Relaxed point defects in Sr3SnO (Pm-3m)

Each is one defect in a periodic cell, named by the atoms that it adds and removes. Nearby atoms may have rearranged, and its site needn't be the most stable one. Unless it was free, the lattice is the bulk crystal's, which may come from another functional.

Rh in place of one Sr atom (O10RhSn10Sr29, charge +1), relaxed in HSE06:
50
Lattice="-5.1212 0 -10.2423 5.1212 -10.2423 0 -10.2423 0 5.1212" pbc="T T T"
Sr -2.239 -10.039 -7.68
Sr -2.266 -5.304 -7.671
O -7.621 -2.568 -7.67
O -2.558 -2.55 -7.666
Sr -5.139 -7.671 -7.604
O -2.783 -7.677 -7.61
Sr -7.7 -5.135 -7.645
Sr -5.061 -2.741 -7.615
Sr -2.428 -7.682 -5.151
Sn -10.254 -5.1 -5.19
Sr -7.506 -7.725 -5.051
Sn -5.136 -5.134 -5.062
Sr -2.563 -2.562 -5.112
Sr -12.788 -2.543 -5.08
Sr -7.641 -2.506 -5.105
Sn -10.209 -0.045 -5.094
Sn -0.015 -5.019 -5.005
Sn -5.138 -0.108 -5.006
Rh -10.258 -7.666 -4.647
O 2.497 -7.673 -2.576
Sr -7.96 -5.291 -2.558
Sr -2.652 -0.012 -2.559
Sr -7.956 -10.071 -2.505
O -7.431 -7.682 -2.48
O -2.502 -7.682 -2.526
Sr -0.006 -7.646 -2.539
Sr -2.538 -5.113 -2.544
Sr -5.17 -2.685 -2.52
O -7.731 -2.582 -2.537
O -2.574 -2.565 -2.522
Sr -10.28 -2.365 -2.49
Sr -7.61 -0.002 -2.521
Sr -5.062 -7.687 -2.449
Sr -7.844 -7.675 -0.038
Sr -2.521 -7.663 0.04
Sr 2.361 -7.664 0.033
Sn 0.015 -5.068 0.031
Sr -7.688 -2.603 0.005
Sr -2.571 -2.55 0.039
Sn -5.108 -0.008 0.025
Sn -5.111 -5.1 0.068
Sn -10.25 -0.005 0.051
Sr -7.671 -5.1 2.542
Sr -7.647 -0.001 2.509
Sr -5.156 -7.725 2.579
O -2.56 -7.688 2.557
Sr -10.242 -2.533 2.581
O -7.652 -2.542 2.587
Sr -5.054 -2.446 2.562
Sn -5.082 -10.241 5.042

Cr in place of one Sr atom (CrO10Sn10Sr29, charge +4, atomic moments summing to 2.5 μB), loosely relaxed in r2SCAN+rVV10:
50
Lattice="-5.1212 0 -10.2423 5.1212 -10.2423 0 -10.2423 0 5.1212" pbc="T T T"
Sr -2.375 -10.228 -7.68
Sr -5.134 -7.681 -7.651
O -2.084 -7.696 -7.687
Sr -2.352 -5.164 -7.682
Sr -5.096 -2.701 -7.679
O -7.664 -2.583 -7.677
Sr -2.357 -7.687 -5.162
Sn -5.118 -10.192 -5.109
Sr -7.844 -7.679 -5.107
Sn -5.109 -5.175 -5.143
Sn -10.245 -5.115 -5.143
Sr -12.801 -2.563 -5.11
Sr -7.684 -2.568 -5.123
Sr -2.549 -2.558 -5.136
Sn -5.104 -0.037 -5.113
Sr -7.864 -10.204 -2.574
Sr -2.507 -10.232 -2.563
Cr -10.241 -7.701 -2.616
O -8.171 -7.682 -2.582
Sr -5.075 -7.688 -2.607
O -2.56 -7.687 -2.564
Sr -7.874 -5.153 -2.567
Sr -2.553 -5.134 -2.56
O -12.797 -2.565 -2.564
O -7.69 -2.554 -2.568
O -2.547 -2.568 -2.557
Sr -10.254 -2.418 -2.571
Sr -2.589 -0.003 -2.554
Sr -5.133 -2.627 -2.543
Sr 0.036 -7.667 -2.448
Sr -7.857 -7.69 -0.059
Sn -5.152 -5.153 -0.058
Sn -5.146 -10.236 -0.018
Sn 0.039 -10.219 0.041
Sr -2.553 -7.682 -0.001
Sr 2.72 -7.679 0.035
Sn -10.238 -5.083 0.027
Sn 0.037 -5.122 0.022
Sr -7.658 -2.554 -0.012
Sr -2.573 -2.562 0.006
Sr -5.156 -7.697 2.441
Sr -7.659 -5.128 2.544
Sr -2.596 -5.144 2.546
Sr -5.099 -2.499 2.546
Sr -2.542 -10.235 2.562
O -7.679 -7.686 2.555
O -2.539 -7.686 2.555
Sr -10.235 -2.555 2.561
O -7.679 -2.558 2.559
Sn -10.233 -0.013 5.101

Cr in place of one Sr atom (CrO10Sn10Sr29, charge +2, atomic moments summing to 2.5 μB), loosely relaxed in r2SCAN+rVV10:
50
Lattice="-5.1212 0 -10.2423 5.1212 -10.2423 0 -10.2423 0 5.1212" pbc="T T T"
Sr -2.379 -10.224 -7.684
O -2.065 -7.693 -7.681
Cr 0.004 -7.699 -7.694
Sr -2.356 -5.164 -7.685
Sr -5.098 -2.725 -7.679
O -7.665 -2.579 -7.687
Sr -5.144 -7.674 -7.629
Sr -2.369 -7.686 -5.155
Sn -5.109 -10.202 -5.133
Sr -7.862 -7.677 -5.103
Sn -5.119 -5.167 -5.118
Sn -10.247 -5.104 -5.136
Sr -12.795 -2.562 -5.115
Sr -7.678 -2.57 -5.129
Sr -2.554 -2.566 -5.141
Sn -5.109 -0.019 -5.119
Sr -7.867 -10.208 -2.567
Sr -2.515 -10.228 -2.56
O -8.171 -7.681 -2.577
Sr -5.079 -7.691 -2.617
O -2.559 -7.686 -2.564
Sr -7.86 -5.151 -2.569
Sr -2.565 -5.138 -2.562
O -12.795 -2.564 -2.568
Sr -5.134 -2.647 -2.552
O -2.55 -2.573 -2.567
O -7.687 -2.549 -2.571
Sr -10.251 -2.399 -2.572
Sr -2.578 -0.005 -2.562
Sr 0.045 -7.663 -2.428
Sr -7.847 -7.689 -0.054
Sn -5.15 -10.233 -0.015
Sn 0.041 -10.225 0.018
Sr -2.557 -7.687 -0.007
Sr 2.735 -7.68 0.04
Sn -10.237 -5.102 0.017
Sn -5.152 -5.146 -0.028
Sn 0.042 -5.13 0.006
Sr -2.57 -2.572 0
Sr -7.664 -2.547 -0.015
Sr -5.153 -7.704 2.418
O -2.546 -7.684 2.55
Sr -5.097 -2.484 2.546
Sr -2.544 -10.232 2.554
O -7.676 -7.686 2.554
Sr -7.655 -5.124 2.554
Sr -2.596 -5.142 2.559
Sr -10.235 -2.558 2.557
O -7.679 -2.554 2.555
Sn -10.239 -0.016 5.106

Cr in place of one Sr atom (CrO10Sn10Sr29, charge -2), loosely relaxed in r2SCAN+rVV10:
50
Lattice="-5.1212 0 -10.2423 5.1212 -10.2423 0 -10.2423 0 5.1212" pbc="T T T"
Sr -2.324 -10.181 -7.668
Sr -2.287 -5.226 -7.67
Sr -5.09 -2.739 -7.66
O -7.654 -2.593 -7.667
O -2.562 -2.564 -7.669
Sr -5.073 -7.676 -7.597
O -2.457 -7.705 -7.641
Cr -0.002 -7.662 -7.613
Sr -2.329 -7.701 -5.16
Sn -5.12 -10.215 -5.113
Sr -7.925 -7.678 -5.053
Sn -5.127 -5.158 -5.103
Sn -10.233 -5.087 -5.141
Sn -0.001 -5.093 -5.086
Sr -12.802 -2.569 -5.091
Sr -7.677 -2.561 -5.107
Sr -2.566 -2.559 -5.127
Sn -5.128 -0.04 -5.076
Sr -2.539 -10.218 -2.562
O -7.787 -7.671 -2.571
Sr -5.171 -7.694 -2.616
Sr -2.585 -5.16 -2.554
Sr -5.159 -2.648 -2.555
O -2.563 -2.582 -2.552
Sr -0.001 -2.571 -2.55
Sr -10.276 -2.397 -2.555
Sr -7.965 -10.156 -2.537
O -2.53 -7.687 -2.526
O 2.562 -7.694 -2.545
Sr -7.902 -5.194 -2.539
O -7.708 -2.541 -2.549
Sr -2.586 -0.008 -2.544
Sr 0.052 -7.67 -2.399
Sr -7.926 -7.691 -0.089
Sn -5.145 -10.239 0
Sn 0.023 -10.241 0.035
Sr -2.561 -7.681 0.012
Sn -5.14 -5.13 -0.009
Sn 0.026 -5.145 0.027
Sr -7.664 -2.562 0.007
Sr -2.57 -2.579 0.02
Sn -0.001 -0.055 -0.028
Sr 2.815 -7.69 0.117
Sr -5.171 -7.712 2.411
Sr -2.549 -10.228 2.594
O -2.593 -7.694 2.554
Sr -2.584 -5.163 2.583
Sr -7.637 -5.138 2.57
O -7.681 -2.563 2.573
Sr -5.083 -2.489 2.58

Cr in place of one Sr atom (CrO10Sn10Sr29, charge +1, atomic moments summing to 2.9 μB), loosely relaxed in r2SCAN+rVV10:
50
Lattice="-5.1212 0 -10.2423 5.1212 -10.2423 0 -10.2423 0 5.1212" pbc="T T T"
Sr -2.371 -10.216 -7.691
O -2.067 -7.683 -7.691
Sr -2.351 -5.155 -7.687
Sr -5.101 -2.728 -7.691
O -7.664 -2.575 -7.694
Sr -5.15 -7.669 -7.624
Sr -2.367 -7.688 -5.164
Sr -2.556 -2.564 -5.15
Sn -5.109 -10.191 -5.141
Sr -7.863 -7.679 -5.114
Sn -5.117 -5.161 -5.127
Sn -10.247 -5.104 -5.132
Sr -7.68 -2.556 -5.136
Sr -12.801 -2.54 -5.121
Sn -5.105 -0.014 -5.126
Sr -7.883 -10.204 -2.586
Sr -2.518 -10.222 -2.584
Cr -10.24 -7.678 -2.585
O -8.174 -7.676 -2.588
Sr -5.076 -7.69 -2.643
O -2.552 -7.681 -2.575
Sr -7.858 -5.144 -2.578
Sr -2.566 -5.135 -2.566
Sr -5.136 -2.651 -2.563
O -12.797 -2.559 -2.576
O -2.552 -2.571 -2.575
O -7.689 -2.546 -2.578
Sr -10.252 -2.385 -2.586
Sr -2.58 -0.005 -2.573
Sr 0.049 -7.652 -2.431
Sr -7.862 -7.679 -0.064
Sn -5.154 -10.227 -0.026
Sn 0.049 -10.219 0.008
Sr -2.558 -7.665 -0.017
Sr 2.746 -7.676 0.029
Sn -10.231 -5.098 0.001
Sn -5.155 -5.141 -0.045
Sn 0.041 -5.128 -0.003
Sr -2.569 -2.58 -0.009
Sr -7.662 -2.543 -0.02
Sn -0.009 -0.021 -0.034
Sr -5.159 -7.698 2.402
O -7.677 -7.682 2.544
O -2.556 -7.682 2.541
Sr -7.653 -5.116 2.538
Sr -2.599 -5.141 2.543
O -7.678 -2.549 2.548
Sr -5.094 -2.47 2.534
Sr -2.551 -10.228 2.56
Sr -10.235 -2.549 2.552

Cr in place of one Sr atom (CrO10Sn10Sr29, charge +3, atomic moments summing to 2.9 μB), loosely relaxed in r2SCAN+rVV10:
50
Lattice="-5.1212 0 -10.2423 5.1212 -10.2423 0 -10.2423 0 5.1212" pbc="T T T"
Sr -2.378 -10.219 -7.68
O -2.081 -7.687 -7.681
Sr -2.361 -5.158 -7.685
Sr -5.1 -2.711 -7.677
O -7.668 -2.576 -7.68
Sr -5.135 -7.684 -7.635
Sr -2.368 -7.682 -5.154
Sn -5.114 -10.217 -5.144
Sr -7.846 -7.682 -5.105
Sn -5.114 -5.155 -5.11
Sn -10.249 -5.122 -5.125
Sr -12.791 -2.568 -5.111
Sr -7.676 -2.574 -5.124
Sr -2.558 -2.566 -5.135
Sn -5.103 -0.018 -5.122
Sr -7.87 -10.207 -2.568
Sr -2.512 -10.228 -2.563
Cr -10.241 -7.685 -2.592
O -8.171 -7.68 -2.579
Sr -5.08 -7.688 -2.619
O -2.561 -7.685 -2.561
Sr -7.855 -5.15 -2.572
Sr -2.563 -5.135 -2.575
O -12.797 -2.562 -2.563
O -7.687 -2.551 -2.566
Sr -5.134 -2.638 -2.551
O -2.55 -2.568 -2.561
Sr -10.252 -2.413 -2.573
Sr -2.591 -0.001 -2.567
Sr 0.038 -7.672 -2.441
Sr -7.85 -7.693 -0.056
Sn -5.15 -10.232 -0.007
Sn 0.047 -10.235 0.006
Sr -2.553 -7.694 -0.002
Sr 2.727 -7.678 0.038
Sn -10.24 -5.108 0.001
Sn -5.158 -5.138 -0.009
Sn 0.042 -5.135 -0.006
Sr -7.652 -2.558 -0.01
Sr -2.574 -2.571 0.005
Sr -5.154 -7.698 2.427
Sr -7.64 -5.12 2.55
Sr -5.1 -2.505 2.539
Sr -2.541 -10.225 2.556
O -7.678 -7.681 2.555
O -2.543 -7.678 2.553
Sr -2.597 -5.136 2.557
Sr -10.237 -2.562 2.557
O -7.68 -2.551 2.56
Sn -10.234 -0.006 5.118

Cr in place of one Sr atom (CrO20Sn20Sr59, atomic moments summing to 3.3 μB), relaxed in r2SCAN+rVV10:
100
Lattice="5.1212 10.2423 10.2423 10.2423 -5.1212 10.2423 5.1212 10.2423 -10.2423" pbc="T T T"
Sr 7.705 7.69 -5.11
Sn 5.12 10.212 -5.092
Sr 7.46 12.812 -5.148
Sr 2.561 5.114 -2.557
Sr 7.681 5.122 -2.557
Sr 7.693 10.241 -2.562
O 7.659 12.798 -2.551
Sr 10.217 12.808 -2.639
Sr 5.121 7.665 -2.543
O 7.686 7.678 -2.541
Sr 10.268 7.677 -2.483
Sr 2.338 2.554 0.028
Sr 7.683 2.565 0.014
Sn 5.086 5.099 0.026
Sn 10.278 5.15 0.028
Sr 7.676 7.679 0.013
Sr 13.023 7.673 0.027
Sn 5.121 10.237 0.009
Sn 10.281 10.217 0.021
Sr 7.735 12.795 0.014
Sr 12.779 12.795 -0.01
Sn 10.249 15.347 -0.01
Sr 10.246 17.819 2.55
Sr 2.347 0.031 2.557
O 2.119 2.562 2.561
Sr 5.088 2.563 2.564
O 7.646 2.572 2.562
Sr 10.277 2.619 2.56
O 12.829 2.555 2.56
Sr 7.681 5.121 2.561
Sr 13.015 5.151 2.556
Sr 5.087 7.623 2.56
O 7.718 7.671 2.561
Sr 10.275 7.68 2.558
O 13.245 7.68 2.56
Cr 15.363 7.682 2.56
Sr 7.67 10.224 2.56
Sr 13.016 10.211 2.565
Sr 10.281 12.734 2.562
O 7.697 12.788 2.561
O 12.829 12.804 2.563
Sr 7.673 15.346 2.56
Sr 12.803 15.363 2.56
O 12.777 17.923 2.559
Sn 5.082 0.026 5.101
Sn 10.242 0.005 5.112
Sr 7.685 2.565 5.109
Sr 12.801 2.562 5.117
Sn 5.084 5.092 5.093
Sn 10.278 5.144 5.096
Sr 7.68 7.677 5.108
Sr 13.025 7.688 5.094
Sn 5.119 10.238 5.1
Sn 10.28 10.215 5.102
Sr 7.738 12.791 5.108
Sr 12.788 12.797 5.138
Sn 10.242 15.355 5.134
Sn 15.357 15.38 5.131
Sn 15.361 10.302 5.174
Sr 10.243 -2.571 7.546
Sr 10.266 7.677 7.603
O 7.705 -2.556 7.673
Sr 7.669 0.001 7.683
O 7.678 2.564 7.663
Sr 10.243 2.577 7.665
O 12.803 2.561 7.682
Sr 7.681 5.12 7.678
Sr 12.802 5.128 7.679
Sr 5.12 7.67 7.664
O 7.687 7.673 7.659
O 12.823 7.689 7.691
Sr 7.691 10.236 7.685
Sr 12.794 10.248 7.678
Sr 17.922 10.24 7.681
O 7.661 12.795 7.673
O 12.797 12.811 7.706
Sr 15.364 12.814 7.699
O 17.924 12.803 7.682
Sr 17.926 15.365 7.683
Sr 15.363 7.692 7.818
Sr 10.218 12.808 7.761
Sn 10.243 0.03 10.214
Sr 12.804 2.56 10.247
Sn 10.243 5.13 10.23
Sr 7.696 7.688 10.227
Sn 5.122 10.183 10.19
Sr 17.931 12.806 10.244
Sr 12.747 7.693 10.256
Sn 15.365 10.247 10.265
Sn 10.204 10.269 10.261
Sr 12.59 -0.03 12.808
O 12.777 2.566 12.804
Sr 10.238 2.665 12.814
Sr 12.811 5.139 12.804
O 12.787 7.697 12.803
Sr 15.363 7.682 12.803
Sr 10.203 7.751 12.801
Sr 12.814 10.26 12.804
Sr 12.795 2.557 15.363
Sr 12.748 7.69 15.35

Cr in place of one Sr atom (CrO20Sn20Sr59, charge -1, atomic moments summing to 3.8 μB), relaxed in r2SCAN+rVV10:
100
Lattice="5.1212 10.2423 10.2423 10.2423 -5.1212 10.2423 5.1212 10.2423 -10.2423" pbc="T T T"
Sr 7.425 12.804 -5.155
Sr 7.696 7.689 -5.101
Sn 5.126 10.162 -5.033
Sr 7.681 5.122 -2.552
Sr 7.681 10.235 -2.564
Sr 10.209 12.806 -2.645
Sr 5.12 7.656 -2.526
O 7.694 7.671 -2.53
Sr 10.276 7.679 -2.475
O 7.655 12.797 -2.545
Sr 2.303 2.562 0.034
Sr 7.673 2.564 0.02
Sn 5.086 5.098 0.03
Sn 10.278 5.146 0.03
Sr 7.689 7.678 0.021
Sr 13.058 7.681 0.035
Sn 5.12 10.237 0.027
Sn 10.281 10.222 0.019
Sr 7.741 12.791 0.016
Sn 10.248 15.342 -0.01
Sr 2.313 0.041 2.561
O 2.179 2.563 2.561
Sr 5.05 2.56 2.563
O 7.641 2.573 2.561
Sr 10.283 2.625 2.563
O 12.835 2.552 2.562
Sr 7.682 5.122 2.561
Sr 13.046 5.162 2.561
Sr 5.081 7.617 2.559
O 7.722 7.67 2.561
Sr 10.313 7.682 2.559
O 13.184 7.68 2.561
Cr 15.363 7.682 2.56
Sr 7.671 10.22 2.56
Sr 13.05 10.202 2.562
Sr 10.291 12.725 2.562
O 7.701 12.785 2.561
O 12.835 12.807 2.561
Sr 7.675 15.344 2.561
Sr 12.803 15.364 2.561
Sr 10.248 17.809 2.561
O 12.771 17.92 2.561
Sn 5.082 0.022 5.103
Sn 10.244 0.006 5.096
Sr 7.675 2.565 5.101
Sr 12.818 2.569 5.12
Sn 5.085 5.097 5.092
Sn 10.278 5.145 5.093
Sr 7.69 7.679 5.102
Sr 13.061 7.681 5.088
Sn 5.117 10.236 5.095
Sn 10.279 10.219 5.102
Sr 7.742 12.791 5.107
Sr 12.79 12.797 5.141
Sn 10.246 15.343 5.132
Sn 15.358 15.385 5.133
Sn 15.359 10.321 5.21
Sr 10.243 -2.561 7.532
Sr 10.243 2.587 7.648
Sr 10.272 7.679 7.599
O 7.709 -2.554 7.667
Sr 7.682 0.008 7.686
Sr 12.791 -0.002 7.685
O 7.669 2.573 7.652
O 12.803 2.561 7.682
Sr 7.682 5.121 7.675
Sr 12.815 5.124 7.679
Sr 5.119 7.657 7.651
O 7.691 7.67 7.653
O 12.826 7.688 7.697
Sr 7.682 10.235 7.688
Sr 12.802 10.25 7.676
Sr 17.914 10.24 7.68
O 7.658 12.797 7.668
O 12.793 12.816 7.712
Sr 15.366 12.828 7.714
O 17.924 12.803 7.682
Sr 17.934 15.366 7.685
Sr 15.362 7.683 7.833
Sr 10.212 12.806 7.765
Sn 10.237 0.081 10.155
Sr 7.667 2.554 10.223
Sr 12.788 2.553 10.244
Sn 10.239 5.143 10.233
Sr 7.695 7.689 10.223
Sn 5.126 10.164 10.155
Sr 17.944 12.811 10.245
Sr 12.743 7.694 10.258
Sn 15.368 10.25 10.269
Sn 10.206 10.266 10.262
Sr 12.56 -0.04 12.803
O 12.771 2.569 12.803
Sr 10.237 2.676 12.804
Sr 12.81 5.141 12.804
O 12.784 7.7 12.803
Sr 15.363 7.682 12.803
Sr 10.193 7.76 12.803
Sr 12.814 10.266 12.805
Sr 12.744 7.695 15.349
Sr 12.783 2.553 15.362

Cr in place of one Sr atom (CrO10Sn10Sr29, charge +1, atomic moments summing to 2.9 μB), relaxed in HSE06:
50
Lattice="-5.1212 0 -10.2423 5.1212 -10.2423 0 -10.2423 0 5.1212" pbc="T T T"
Sr -2.372 -10.218 -7.699
O -2.072 -7.682 -7.687
Sr -2.357 -5.153 -7.698
Sr -5.103 -2.71 -7.692
O -7.667 -2.572 -7.693
Sr -5.158 -7.665 -7.646
Sr -2.36 -7.684 -5.157
Sn -5.111 -10.182 -5.141
Sr -7.871 -7.677 -5.115
Sn -5.122 -5.179 -5.135
Sn -10.246 -5.104 -5.134
Sr -12.795 -2.554 -5.124
Sr -7.68 -2.553 -5.135
Sr -2.557 -2.556 -5.147
Sn -5.108 -0.017 -5.14
Sr -7.877 -10.206 -2.574
Sr -2.508 -10.222 -2.58
Cr -10.238 -7.677 -2.576
O -8.164 -7.677 -2.585
Sr -5.069 -7.695 -2.624
O -2.547 -7.68 -2.572
Sr -7.863 -5.141 -2.57
Sr -2.554 -5.132 -2.579
O -12.798 -2.559 -2.575
Sr -5.134 -2.635 -2.557
O -2.553 -2.568 -2.574
O -7.687 -2.545 -2.577
Sr -10.25 -2.403 -2.582
Sr -2.584 -0.002 -2.573
Sr 0.049 -7.66 -2.443
Sr -7.851 -7.682 -0.06
Sn -5.15 -10.225 -0.038
Sn 0.038 -10.217 0.015
Sr -2.557 -7.677 -0.015
Sr 2.74 -7.676 0.03
Sn -10.232 -5.103 -0.002
Sn -5.149 -5.141 -0.043
Sn 0.036 -5.135 0.008
Sr -7.666 -2.553 -0.021
Sr -2.567 -2.568 -0.009
Sr -5.162 -7.701 2.411
O -7.678 -7.679 2.546
O -2.562 -7.678 2.542
Sr -7.647 -5.114 2.54
Sr -2.602 -5.136 2.543
Sr -10.238 -2.558 2.544
O -7.68 -2.548 2.545
Sr -5.098 -2.483 2.531
Sr -2.554 -10.225 2.552
Sn -10.245 -0.008 5.094

Cr in place of one Sr atom (CrO10Sn10Sr29, atomic moments summing to 3.4 μB), relaxed in HSE06:
50
Lattice="-5.1212 0 -10.2423 5.1212 -10.2423 0 -10.2423 0 5.1212" pbc="T T T"
Sr -2.34 -10.223 -7.68
O -2.081 -7.687 -7.675
Sr -2.327 -5.159 -7.69
Sr -5.099 -2.728 -7.678
O -7.657 -2.574 -7.69
Sr -5.155 -7.669 -7.627
Sn -10.24 -5.078 -5.168
Sn -5.11 -10.185 -5.129
Sr -7.88 -7.677 -5.106
Sr -2.349 -7.694 -5.144
Sn -5.123 -5.184 -5.126
Sr -12.787 -2.56 -5.124
Sr -7.675 -2.56 -5.125
Sr -2.564 -2.563 -5.128
Sn -5.108 -0.044 -5.087
Sr -7.905 -10.212 -2.564
Sr -2.489 -10.234 -2.576
Cr -10.237 -7.684 -2.562
O -8.15 -7.684 -2.575
Sr -5.079 -7.697 -2.628
O -2.545 -7.686 -2.555
Sr -7.885 -5.148 -2.572
Sr -2.544 -5.14 -2.573
Sr -5.139 -2.655 -2.566
O -12.798 -2.565 -2.565
O -7.698 -2.554 -2.561
O -2.55 -2.585 -2.557
Sr -10.255 -2.397 -2.575
Sr -2.591 -0.014 -2.571
Sr 0.054 -7.664 -2.431
Sr -7.869 -7.685 -0.053
Sn -5.15 -10.218 -0.035
Sn 0.037 -10.219 0.034
Sr -2.554 -7.681 -0.004
Sr 2.762 -7.684 0.045
Sn 0.042 -5.153 0.024
Sn -10.231 -5.099 0.019
Sn -5.145 -5.147 -0.046
Sr -7.675 -2.563 -0.01
Sr -2.554 -2.569 0.002
Sr -5.166 -7.706 2.418
O -2.567 -7.685 2.547
O -7.684 -2.543 2.548
Sr -2.567 -10.232 2.564
O -7.677 -7.685 2.556
Sr -7.637 -5.114 2.554
Sr -2.618 -5.137 2.558
Sr -10.238 -2.563 2.555
Sr -5.095 -2.474 2.554
Sn -10.241 -0.028 5.089

Cr in place of one Sr atom (CrO10Sn10Sr29, charge -1, atomic moments summing to 3.8 μB), loosely relaxed in HSE06:
50
Lattice="-5.1212 0 -10.2423 5.1212 -10.2423 0 -10.2423 0 5.1212" pbc="T T T"
Sr -2.281 -10.21 -7.691
O -2.129 -7.688 -7.677
Sr -2.267 -5.173 -7.685
Sr -5.086 -2.761 -7.692
O -7.642 -2.571 -7.696
Sr -5.134 -7.673 -7.618
Sr -2.304 -7.696 -5.161
Sn -10.237 -5.018 -5.222
Sn -5.107 -10.179 -5.127
Sr -7.929 -7.676 -5.093
Sn -5.126 -5.188 -5.126
Sr -12.786 -2.559 -5.128
Sr -7.678 -2.561 -5.127
Sr -2.565 -2.564 -5.126
Sn -5.115 -0.107 -5.031
Sr -7.962 -10.198 -2.569
Sr -2.482 -10.233 -2.575
Cr -10.235 -7.685 -2.562
O -8.099 -7.683 -2.575
Sr -5.098 -7.702 -2.635
O -2.539 -7.688 -2.553
Sr -7.949 -5.16 -2.562
Sr -2.547 -5.143 -2.58
Sr -5.152 -2.681 -2.56
O -12.797 -2.564 -2.566
O -7.709 -2.556 -2.558
O -2.569 -2.595 -2.558
Sr -10.266 -2.362 -2.564
Sr -2.606 -0.021 -2.561
Sr 0.065 -7.638 -2.399
Sr -7.922 -7.683 -0.067
Sn -5.159 -10.21 -0.047
Sn 0.037 -10.218 0.035
Sr -2.555 -7.683 -0.006
Sn 0.049 -5.159 0.037
Sn -5.146 -5.15 -0.046
Sr -7.682 -2.553 -0.005
Sr -2.549 -2.572 -0.006
Sr 2.815 -7.687 0.056
Sn -10.231 -5.032 0.095
Sr -5.173 -7.731 2.39
O -2.571 -7.682 2.542
O -7.661 -2.534 2.546
Sr -2.563 -10.229 2.573
O -7.675 -7.686 2.555
Sr -7.626 -5.108 2.552
Sr -2.631 -5.137 2.562
Sr -10.236 -2.563 2.555
Sr -5.078 -2.442 2.551
Sn -10.243 -0.097 5.017

Cr in place of one Sr atom (CrO10Sn10Sr29, charge +4, atomic moments summing to 2.5 μB), relaxed in HSE06:
50
Lattice="-5.1212 0 -10.2423 5.1212 -10.2423 0 -10.2423 0 5.1212" pbc="T T T"
Sr -2.378 -10.227 -7.674
Sr -5.148 -7.683 -7.654
O -2.083 -7.694 -7.68
Sr -2.368 -5.162 -7.68
Sr -5.099 -2.672 -7.687
O -7.668 -2.58 -7.677
Sr -2.349 -7.695 -5.157
Sn -10.25 -5.116 -5.15
Sn -10.24 -10.239 -5.118
Sn -5.112 -10.178 -5.128
Sr -7.849 -7.682 -5.109
Sn -5.122 -5.178 -5.114
Sr -12.793 -2.574 -5.113
Sr -7.687 -2.562 -5.121
Sr -2.562 -2.561 -5.138
Sn -5.097 -0.031 -5.13
Sr -7.849 -10.207 -2.573
Sr -2.496 -10.23 -2.565
Cr -10.236 -7.695 -2.582
O -8.16 -7.682 -2.581
Sr -5.063 -7.71 -2.595
O -2.555 -7.685 -2.565
Sr -7.873 -5.148 -2.578
Sr -2.544 -5.13 -2.553
O -12.798 -2.566 -2.566
O -7.69 -2.55 -2.568
Sr -5.132 -2.621 -2.55
O -2.547 -2.566 -2.558
Sr -10.255 -2.428 -2.562
Sr -2.581 -0.001 -2.553
Sr 0.041 -7.671 -2.46
Sr -7.845 -7.694 -0.054
Sn -5.145 -5.144 -0.051
Sn -5.145 -10.226 -0.022
Sn 0.033 -10.227 0.02
Sr -2.551 -7.688 -0.004
Sr 2.718 -7.675 0.04
Sn -10.235 -5.115 0
Sn 0.038 -5.136 0.035
Sr -7.67 -2.564 -0.011
Sr -2.566 -2.566 0.003
Sr -5.162 -7.71 2.449
Sr -2.543 -10.228 2.547
Sr -7.659 -5.121 2.544
Sr -2.605 -5.137 2.549
Sr -5.105 -2.506 2.543
O -7.68 -7.682 2.558
O -2.551 -7.68 2.551
Sr -10.237 -2.552 2.555
O -7.681 -2.552 2.558

Cr in place of one Sr atom (CrO10Sn10Sr29, charge +2, atomic moments summing to 2.5 μB), loosely relaxed in HSE06:
50
Lattice="-5.1212 0 -10.2423 5.1212 -10.2423 0 -10.2423 0 5.1212" pbc="T T T"
Sr -2.379 -10.224 -7.686
O -2.071 -7.688 -7.674
Sr -2.361 -5.158 -7.688
Sr -5.102 -2.698 -7.68
O -7.669 -2.576 -7.683
Sr -5.16 -7.671 -7.642
Sn -5.11 -10.194 -5.132
Sr -7.858 -7.682 -5.104
Sr -2.37 -7.685 -5.146
Sn -5.121 -5.175 -5.122
Sn -10.246 -5.107 -5.13
Sr -12.797 -2.562 -5.114
Sr -7.676 -2.563 -5.124
Sr -2.555 -2.567 -5.136
Sn -5.106 -0.021 -5.127
Sr -7.865 -10.211 -2.566
Sr -2.507 -10.232 -2.573
Cr -10.238 -7.692 -2.566
O -8.163 -7.683 -2.577
Sr -5.069 -7.694 -2.615
O -2.554 -7.687 -2.559
Sr -7.856 -5.149 -2.566
Sr -2.554 -5.136 -2.562
O -12.797 -2.563 -2.565
O -7.685 -2.551 -2.566
Sr -5.132 -2.638 -2.551
O -2.55 -2.571 -2.563
Sr -10.25 -2.429 -2.574
Sr -2.586 -0.005 -2.563
Sr 0.045 -7.666 -2.452
Sr -7.843 -7.688 -0.051
Sn -5.146 -10.228 -0.025
Sn 0.04 -10.223 0.023
Sr -2.551 -7.682 -0.003
Sr 2.734 -7.68 0.043
Sn -10.235 -5.109 0.007
Sn -5.15 -5.146 -0.035
Sn 0.036 -5.141 0.015
Sr -7.666 -2.555 -0.011
Sr -2.564 -2.576 0.004
Sr -5.158 -7.702 2.44
Sr -7.647 -5.12 2.548
Sr -5.102 -2.495 2.538
Sr -2.552 -10.231 2.553
O -7.678 -7.684 2.556
O -2.557 -7.682 2.552
Sr -2.598 -5.137 2.551
Sr -10.237 -2.563 2.556
O -7.682 -2.552 2.556
Sn -10.237 -0.015 5.106
